Relaxed surfaces of HfB4O8 (Pnma)

Miller indices refer to the conventional cell with roughly a = 7.4 Å, b = 7.2 Å, c = 8.1 Å. A slab's termination, or an adsorbate's site, needn't be the most stable one. Unless it was free, the lattice is the bulk crystal's, which may come from another functional.

A (011) slab (32 B, 8 Hf and 64 O atoms), relaxed in r2SCAN:
104
Lattice="7.4768 0 0 0 10.7335 0 0 0 26.3834" pbc="T T F"
O 5.745 1.393 7.605
O 5.471 6.759 7.605
B 5.712 2.611 8.166
B 5.503 7.978 8.166
O 6.773 3.564 8.332
O 4.442 8.931 8.332
O 2.505 0.732 8.734
O 1.233 6.099 8.734
O 4.565 2.813 8.899
O 6.65 8.179 8.899
Hf 4.447 0.548 8.954
Hf 6.768 5.915 8.954
O 3.032 4.544 9.064
O 0.707 9.91 9.064
B 1.563 0.101 9.492
B 2.176 5.467 9.492
B 7.417 3.245 9.564
B 3.798 8.612 9.564
B 4.071 3.892 9.826
B 7.144 9.259 9.826
O 7.447 1.966 9.947
O 3.768 7.333 9.947
O 5.207 4.864 10.09
O 6.009 10.231 10.09
O 0.334 4.312 10.289
O 3.404 9.679 10.289
O 1.48 0.444 10.921
O 4.74 1.187 10.891
O 2.258 5.811 10.921
O 6.475 6.554 10.891
O 3.656 3.325 11.071
O 0.082 8.692 11.071
B 0.428 1.478 11.215
B 3.311 6.845 11.215
B 5.735 0.179 11.342
B 5.48 5.545 11.342
B 4.148 2.221 11.775
B 7.067 7.588 11.775
O 6.859 0.814 11.982
O 4.356 6.18 11.982
O 0.935 2.563 12.061
O 2.803 7.93 12.061
Hf 0.966 4.738 12.264
Hf 2.772 10.105 12.264
O 6.215 4.761 12.387
O 5 10.128 12.387
O 3.081 1.51 12.512
O 0.658 6.876 12.512
O 5.198 2.515 12.825
O 6.017 7.882 12.825
B 1.959 2.22 13.061
B 1.779 7.587 13.061
B 5.518 3.834 13.322
B 5.697 9.201 13.322
O 2.278 3.539 13.559
O 1.46 8.906 13.559
O 4.396 4.545 13.871
O 6.819 9.912 13.871
O 1.262 1.293 13.997
O 2.477 6.66 13.997
Hf 6.511 1.316 14.119
Hf 4.705 6.683 14.119
O 6.541 3.491 14.323
O 4.674 8.858 14.323
O 0.618 5.241 14.401
O 3.12 10.608 14.401
B 3.329 3.833 14.609
B 0.41 9.2 14.609
B 1.997 0.509 15.042
B 1.741 5.876 15.042
B 7.049 4.576 15.169
B 4.166 9.943 15.169
O 3.82 2.729 15.313
O 7.395 8.096 15.313
O 5.219 0.243 15.462
O 2.736 4.867 15.493
O 5.997 5.61 15.462
O 1.002 10.234 15.493
O 7.142 1.742 16.095
O 4.073 7.109 16.095
O 2.27 1.19 16.293
O 1.468 6.557 16.293
O 0.029 4.089 16.437
O 3.709 9.455 16.437
B 3.406 2.163 16.558
B 0.333 7.529 16.558
B 0.06 2.81 16.82
B 3.679 8.176 16.82
B 5.301 0.587 16.891
B 5.914 5.954 16.891
O 4.445 1.511 17.319
O 6.77 6.877 17.319
Hf 0.708 0.139 17.429
Hf 3.03 5.506 17.429
O 2.911 3.242 17.484
O 0.827 8.608 17.484
O 4.971 5.322 17.65
O 6.244 10.689 17.65
O 0.704 2.49 18.052
O 3.035 7.857 18.052
B 1.765 3.443 18.217
B 1.974 8.81 18.217
O 1.732 4.662 18.778
O 2.006 10.028 18.778

A (012) slab (48 B, 12 Hf and 96 O atoms), relaxed in r2SCAN:
156
Lattice="7.4768 0 0 0 16.3059 0 0 0 26.8317" pbc="T T F"
O 4.293 15.449 7.36
O 5.78 2.183 7.719
O 3.615 13.231 8.174
B 3.769 14.573 8.266
O 0.664 15.998 8.287
O 2.495 1.259 8.438
Hf 4.428 0.828 8.452
B 5.673 3.205 8.585
O 0.814 8.288 8.764
O 2.298 11.275 8.858
O 6.634 12.112 8.873
B 1.568 0.453 8.963
O 6.744 4.115 9.016
B 7.269 15.29 9.087
O 4.492 3.292 9.233
B 5.708 11.188 9.216
B 3.251 12.304 9.185
O 5.332 7.586 9.369
O 3.408 15.273 9.448
O 6.059 15.903 9.419
O 6.244 9.929 9.467
B 1.521 7.656 9.709
Hf 1.006 10.137 9.697
O 4.461 11.468 9.671
O 0.153 14.134 9.653
B 0.023 3.469 9.996
O 2.915 4.777 10.024
B 7.092 12.879 10.034
O 7.443 2.137 10.063
O 1.13 6.386 10.15
B 5.558 8.753 10.165
Hf 6.415 6.29 10.309
O 1.45 0.322 10.421
B 3.983 3.917 10.442
O 2.36 8.506 10.403
O 2.896 13.039 10.488
O 4.732 1.008 10.594
O 0.651 12.047 10.66
B 1.889 5.229 10.783
B 5.714 16.26 10.792
O 4.455 9.312 10.927
O 0.648 4.253 10.96
O 5.168 4.783 11.038
B 0.448 1.24 11.061
O 6.606 8.262 11.11
O 5.965 12.921 11.075
B 1.823 12.524 11.323
Hf 2.834 15.148 11.353
O 3.642 2.975 11.472
B 3.413 8.455 11.488
O 6.867 0.353 11.567
O 5.035 15.206 11.588
B 4.122 1.699 11.76
O 3.817 7.151 11.786
O 0.722 9.788 11.829
Hf 4.615 11.355 11.913
O 2.491 11.361 12.022
B 5.714 13.95 12.058
O 0.944 1.959 12.232
O 2.181 5.387 12.217
O 1.536 13.658 12.178
O 3.051 0.785 12.26
B 7.06 8.948 12.311
O 6.474 6.051 12.377
B 5.461 4.964 12.461
O 2.923 9.195 12.718
B 1.827 10.176 12.654
B 3.318 6.272 12.752
O 6.004 9.971 12.773
O 6.873 14.414 12.765
O 5.156 1.618 12.881
O 4.68 13.306 12.874
B 1.967 1.287 13.063
O 6.222 3.85 13.131
Hf 0.995 3.921 13.171
O 4.326 5.329 13.251
O 7.406 8.062 13.341
B 0.485 13.548 13.252
O 0.071 12.229 13.491
B 6.992 6.743 13.58
O 3.151 14.963 13.581
O 1.255 0.135 13.701
Hf 6.482 0.065 13.661
B 5.51 2.698 13.769
O 2.321 2.368 13.951
O 2.797 6.986 13.958
O 0.603 5.877 14.066
O 1.472 10.32 14.059
O 4.554 11.097 14.114
B 4.159 14.02 14.08
B 5.65 10.115 14.178
B 2.015 15.327 14.37
B 0.417 11.343 14.521
O 1.003 14.24 14.455
O 6.532 2.027 14.6
O 4.426 3.2 14.572
O 5.296 14.904 14.615
O 5.94 6.633 14.654
B 1.763 6.341 14.774
O 4.986 8.931 14.81
Hf 2.861 8.937 14.918
O 6.755 10.503 15.003
O 3.66 13.14 15.046
B 3.355 2.286 15.072
O 2.442 5.086 15.244
O 0.609 3.632 15.265
B 4.063 11.836 15.344
O 3.835 1.01 15.36
Hf 4.643 5.143 15.479
B 5.654 7.767 15.508
O 0.87 12.029 15.722
B 7.029 2.746 15.771
O 1.512 7.37 15.757
O 2.309 15.509 15.794
O 3.021 10.979 15.905
O 6.829 16.038 15.871
B 1.763 4.031 16.04
B 5.588 15.063 16.049
O 2.745 2.978 16.238
O 6.826 8.244 16.172
O 4.581 7.252 16.344
B 3.493 0.068 16.389
O 6.027 3.663 16.411
O 5.117 11.785 16.429
Hf 1.062 14.001 16.522
B 1.919 11.538 16.667
O 6.347 13.906 16.681
B 7.454 0.516 16.835
O 0.034 1.849 16.769
B 0.385 7.412 16.797
O 4.561 15.514 16.808
Hf 6.471 10.154 17.135
B 5.956 12.635 17.123
O 7.324 6.157 17.179
O 3.016 8.824 17.161
O 1.418 4.388 17.412
O 4.069 5.018 17.384
O 1.233 10.362 17.364
O 2.145 12.705 17.463
O 2.985 0.693 17.599
B 4.226 7.987 17.647
B 1.769 9.104 17.615
B 0.208 5.002 17.745
O 0.733 16.176 17.815
B 5.909 3.532 17.869
O 0.843 8.179 17.958
O 5.178 9.016 17.974
O 6.663 12.003 18.068
B 1.804 0.781 18.247
O 4.982 2.726 18.394
Hf 3.048 3.158 18.379
O 6.813 4.294 18.544
B 3.708 5.718 18.566
O 3.861 7.06 18.657
O 1.697 1.802 19.112
O 3.184 4.842 19.472
